Relaxed structures: P63/mmc Ru(10-10) on Fm-3m ThGe(100)

5 cells of Ru(10-10) on 3 of ThGe(100), with [0001] along [011]; the film is strained by +0.7% and −4.5% in the plane and +1.5% along its normal. The learned potential PET-MAD placed the film on the substrate, for up to three pairs of terminations. DFT then relaxed up to 6 Å on each side of the interface, with the rest of the substrate held and the rest of the film rigid, and the same atoms of each slab alone.

The interface (Ge12Ru50Th12), relaxed in r2SCAN+rVV10:
74
Lattice="4.2951 0 0 0 12.8853 0 0 0 34.56" pbc="T T F"
Ge 0.007 0 6.533
Ge 0.007 4.295 6.533
Ge 0.007 8.59 6.533
Th 2.153 2.148 6.702
Th 2.153 6.444 6.702
Th 2.153 10.739 6.702
Ge 2.146 2.153 9.634
Ge 2.146 6.448 9.634
Ge 2.146 10.743 9.634
Th 0.002 0.004 9.652
Th 0.002 4.299 9.652
Th 0.002 8.595 9.652
Th 2.149 2.151 12.574
Ge 0.002 0.006 12.67
Ge 0.002 4.297 12.67
Th 2.149 6.44 12.687
Ge 0.002 8.594 12.712
Th 2.149 10.748 12.688
Ge 2.15 2.151 15.47
Ge 2.15 6.343 15.717
Ge 2.15 10.84 15.718
Th 0.003 0.062 15.782
Th 0.003 4.238 15.781
Th 0.003 8.592 15.847
Ru 2.152 2.145 17.836
Ru 2.152 4.757 17.908
Ru 2.152 7.323 17.948
Ru 2.153 9.854 17.948
Ru 2.152 12.419 17.909
Ru 0.005 0.87 18.73
Ru 0.004 3.421 18.729
Ru 0.005 6.016 18.684
Ru 0.005 11.161 18.684
Ru 0.005 8.588 18.792
Ru 2.152 0.858 20.231
Ru 2.152 3.433 20.23
Ru 2.152 6.011 20.22
Ru 2.152 11.166 20.22
Ru 2.152 8.588 20.302
Ru 0.005 4.718 21.018
Ru 0.005 12.459 21.018
Ru 0.005 2.146 21.069
Ru 0.005 7.291 21.065
Ru 0.005 9.886 21.064
Ru 2.152 2.145 22.623
Ru 2.152 4.719 22.597
Ru 2.152 7.294 22.622
Ru 2.152 9.882 22.622
Ru 2.152 12.457 22.597
Ru 0.005 0.857 23.425
Ru 0.005 3.434 23.425
Ru 0.005 6.011 23.425
Ru 0.005 8.588 23.425
Ru 0.005 11.166 23.425
Ru 2.152 0.855 24.999
Ru 2.152 3.432 24.999
Ru 2.152 6.01 24.999
Ru 2.152 8.587 24.999
Ru 2.152 11.164 24.999
Ru 0.006 2.144 25.797
Ru 0.006 4.721 25.797
Ru 0.006 7.298 25.797
Ru 0.006 9.875 25.797
Ru 0.006 12.452 25.797
Ru 2.15 2.143 27.326
Ru 2.15 4.721 27.326
Ru 2.15 7.298 27.326
Ru 2.15 9.875 27.326
Ru 2.15 12.452 27.326
Ru 0 0.855 28.032
Ru 0 3.432 28.032
Ru 0 6.009 28.032
Ru 0 8.586 28.032
Ru 0 11.163 28.032

The strained slab of P63/mmc Ru(10-10) alone (Ru50), relaxed in r2SCAN+rVV10:
50
Lattice="4.2951 0 0 0 12.8853 0 0 0 23.04" pbc="T T F"
Ru 2.155 2.144 6.457
Ru 2.155 4.721 6.457
Ru 2.155 7.298 6.457
Ru 2.156 9.875 6.457
Ru 2.155 12.452 6.457
Ru 0.008 0.855 7.196
Ru 0.008 3.432 7.196
Ru 0.008 6.009 7.196
Ru 0.008 8.586 7.196
Ru 0.008 11.163 7.196
Ru 2.156 0.855 8.729
Ru 2.156 3.432 8.729
Ru 2.156 6.009 8.729
Ru 2.156 8.586 8.729
Ru 2.156 11.163 8.729
Ru 0.008 2.144 9.547
Ru 0.008 4.721 9.547
Ru 0.008 7.298 9.547
Ru 0.008 9.875 9.547
Ru 0.008 12.452 9.547
Ru 2.156 2.143 11.096
Ru 2.156 4.721 11.096
Ru 2.156 7.298 11.096
Ru 2.156 9.875 11.096
Ru 2.156 12.452 11.096
Ru 0.008 0.856 11.918
Ru 0.008 3.433 11.918
Ru 0.008 6.01 11.918
Ru 0.008 8.587 11.918
Ru 0.008 11.164 11.918
Ru 2.155 0.854 13.492
Ru 2.155 3.431 13.492
Ru 2.155 6.008 13.492
Ru 2.155 8.585 13.492
Ru 2.155 11.162 13.492
Ru 0.009 2.142 14.289
Ru 0.009 4.719 14.289
Ru 0.009 7.296 14.289
Ru 0.009 9.873 14.289
Ru 0.009 12.45 14.289
Ru 2.154 2.142 15.819
Ru 2.154 4.719 15.819
Ru 2.154 7.296 15.819
Ru 2.154 9.873 15.819
Ru 2.154 12.45 15.819
Ru 0.004 0.853 16.525
Ru 0.004 3.43 16.525
Ru 0.004 6.007 16.525
Ru 0.004 8.584 16.525
Ru 0.004 11.161 16.525
